Relaxed structures: P-6m2 NbN(10-10) on P63/mmc Zr2InN(0001)

8 cells of NbN(10-10) on 7 of Zr2InN(0001), with [0001] along [1-100]; the film is strained by −1.0% and −2.5% in the plane and +1.0% along its normal. The learned potential PET-MAD placed the film on the substrate, for up to three pairs of terminations. DFT then relaxed up to 6 Å on each side of the interface, with the rest of the substrate held and the rest of the film rigid, and the same atoms of each slab alone.

The interface (14 In, 54 N, 40 Nb and 28 Zr atoms), relaxed in r2SCAN+rVV10:
136
Lattice="0 5.6905 0 -11.4988 -2.8452 0 0 0 40.32" pbc="T T F"
In -8.218 -0.96 7.412
In -4.933 -0.96 7.412
In -9.861 1.886 7.412
In -6.575 1.886 7.412
In -3.29 1.886 7.412
In -0.005 1.886 7.412
In -1.647 4.731 7.412
Zr -9.859 -1.897 9.906
Zr -8.216 0.948 9.906
Zr -4.931 0.948 9.906
Zr -1.645 0.948 9.906
Zr -6.573 3.794 9.906
Zr -3.288 3.794 9.906
Zr -0.003 3.793 9.906
N -9.857 -0.001 11.129
N -6.571 0 11.129
N -3.286 -0.001 11.129
N 0 0 11.129
N -8.214 2.845 11.129
N -4.928 2.845 11.129
N -1.643 2.845 11.129
Zr -8.213 -0.948 12.399
Zr -4.928 -0.948 12.399
Zr -9.856 1.897 12.399
Zr -6.571 1.897 12.399
Zr -3.285 1.897 12.399
Zr 0 1.897 12.399
Zr -1.643 4.742 12.399
In -9.856 -1.897 14.867
In -8.213 0.948 14.867
In -4.928 0.948 14.867
In -1.643 0.948 14.867
In -6.571 3.794 14.867
In -3.285 3.794 14.867
In 0 3.794 14.867
Zr -11.491 -0.974 17.34
Zr -8.213 -0.968 17.349
Zr -4.927 -0.955 17.315
Zr -9.856 1.879 17.35
Zr -6.577 1.872 17.34
Zr -3.286 1.873 17.316
Zr -1.646 4.735 17.314
N -4.931 2.852 18.494
N -1.638 2.851 18.492
N -9.855 0.006 18.589
N -6.561 -0.023 18.593
N -3.283 -0.042 18.572
N -8.212 2.852 18.593
N -0.007 5.666 18.595
Zr -4.894 0.944 19.835
Zr -1.671 0.945 19.834
Zr -9.841 -1.902 19.884
Zr -8.225 0.942 19.884
Zr -6.5 3.775 19.87
Zr -3.281 3.757 19.862
Zr -0.064 3.773 19.87
N -3.277 0.928 21.668
N -6.173 0.926 21.754
N -0.381 0.924 21.751
N -9.072 -1.923 21.914
N -8.98 0.924 21.916
N -6.198 3.772 21.936
N -3.278 3.774 21.931
N -0.358 3.772 21.936
Nb -10.455 -0.494 22.649
Nb -7.595 -0.503 22.644
Nb -4.723 -0.505 22.589
Nb -10.458 2.342 22.645
Nb -4.724 2.36 22.593
Nb -1.831 2.36 22.591
Nb -1.833 5.186 22.588
Nb -7.597 2.351 22.651
N -4.708 0.927 24.313
N -1.846 0.927 24.313
N -4.713 3.772 24.336
N -1.841 3.772 24.335
N -10.475 -1.92 24.36
N -10.462 0.925 24.364
N -7.578 0.925 24.36
N -7.591 3.77 24.365
Nb -9.027 -0.497 25.219
Nb -6.145 -0.496 25.206
Nb -3.277 -0.495 25.192
Nb -9.027 2.348 25.22
Nb -6.145 2.348 25.207
Nb -3.277 2.349 25.194
Nb -0.409 2.348 25.206
Nb -0.41 5.195 25.206
N -9.026 -1.919 26.923
N -9.026 0.926 26.923
N -6.151 0.926 26.923
N -3.276 0.926 26.923
N -0.402 0.926 26.923
N -6.151 3.771 26.923
N -3.276 3.771 26.923
N -0.402 3.771 26.923
Nb -10.466 -0.496 27.79
Nb -7.592 -0.496 27.79
Nb -4.717 -0.496 27.79
Nb -10.466 2.349 27.79
Nb -7.592 2.349 27.79
Nb -4.717 2.349 27.79
Nb -1.842 2.349 27.79
Nb -1.842 5.194 27.79
N -10.469 -1.919 29.503
N -10.469 0.926 29.503
N -7.595 0.926 29.503
N -4.72 0.926 29.503
N -1.845 0.926 29.503
N -7.595 3.772 29.503
N -4.72 3.772 29.503
N -1.845 3.772 29.503
Nb -9.032 -0.496 30.377
Nb -6.157 -0.496 30.377
Nb -3.282 -0.496 30.377
Nb -9.032 2.349 30.377
Nb -6.157 2.349 30.377
Nb -3.282 2.349 30.377
Nb -0.408 2.349 30.377
Nb -0.408 5.195 30.377
N -9.032 -1.919 32.06
N -9.032 0.927 32.06
N -6.157 0.927 32.06
N -3.282 0.927 32.06
N -0.408 0.927 32.06
N -6.157 3.772 32.06
N -3.282 3.772 32.06
N -0.408 3.772 32.06
Nb -10.468 -0.492 32.95
Nb -7.593 -0.492 32.95
Nb -4.719 -0.492 32.95
Nb -10.468 2.353 32.95
Nb -7.593 2.353 32.95
Nb -4.719 2.353 32.95
Nb -1.844 2.353 32.95
Nb -1.844 5.198 32.95

The strained slab of P-6m2 NbN(10-10) alone (40 N and 40 Nb atoms), relaxed in r2SCAN+rVV10:
80
Lattice="0 5.6905 0 -11.4988 -2.8452 0 0 0 24" pbc="T T F"
N -9.024 -1.932 6.493
N -9.024 0.913 6.493
N -6.15 0.913 6.493
N -3.275 0.913 6.493
N -0.4 0.913 6.493
N -6.15 3.758 6.493
N -3.275 3.758 6.493
N -0.4 3.758 6.493
Nb -10.461 -0.509 7.119
Nb -7.587 -0.509 7.119
Nb -4.712 -0.509 7.119
Nb -10.461 2.336 7.119
Nb -7.587 2.336 7.119
Nb -4.712 2.336 7.119
Nb -1.837 2.336 7.119
Nb -1.837 5.181 7.119
N -10.461 -1.932 8.884
N -10.461 0.913 8.884
N -7.586 0.913 8.884
N -4.711 0.913 8.884
N -1.837 0.913 8.884
N -7.586 3.758 8.884
N -4.711 3.758 8.884
N -1.837 3.758 8.884
Nb -9.023 -0.51 9.747
Nb -6.149 -0.51 9.747
Nb -3.274 -0.51 9.747
Nb -9.023 2.336 9.747
Nb -6.149 2.336 9.747
Nb -3.274 2.336 9.747
Nb -0.399 2.336 9.747
Nb -0.399 5.181 9.747
N -9.022 -1.932 11.472
N -9.022 0.913 11.472
N -6.147 0.913 11.472
N -3.272 0.913 11.472
N -0.398 0.913 11.472
N -6.147 3.758 11.472
N -3.272 3.758 11.472
N -0.398 3.758 11.472
Nb -10.463 -0.509 12.339
Nb -7.588 -0.509 12.339
Nb -4.713 -0.509 12.339
Nb -10.463 2.336 12.339
Nb -7.588 2.336 12.339
Nb -4.713 2.336 12.339
Nb -1.838 2.336 12.339
Nb -1.838 5.181 12.339
N -10.465 -1.932 14.052
N -10.465 0.913 14.052
N -7.591 0.913 14.052
N -4.716 0.913 14.052
N -1.841 0.913 14.052
N -7.591 3.758 14.052
N -4.716 3.758 14.052
N -1.841 3.758 14.052
Nb -9.028 -0.509 14.926
Nb -6.153 -0.509 14.926
Nb -3.279 -0.509 14.926
Nb -9.028 2.336 14.926
Nb -6.153 2.336 14.926
Nb -3.279 2.336 14.926
Nb -0.404 2.336 14.926
Nb -0.404 5.181 14.926
N -9.028 -1.932 16.609
N -9.028 0.913 16.609
N -6.153 0.913 16.609
N -3.278 0.913 16.609
N -0.404 0.913 16.609
N -6.153 3.759 16.609
N -3.278 3.759 16.609
N -0.404 3.759 16.609
Nb -10.464 -0.505 17.499
Nb -7.589 -0.505 17.499
Nb -4.715 -0.505 17.499
Nb -10.464 2.34 17.499
Nb -7.589 2.34 17.499
Nb -4.715 2.34 17.499
Nb -1.84 2.34 17.499
Nb -1.84 5.185 17.499
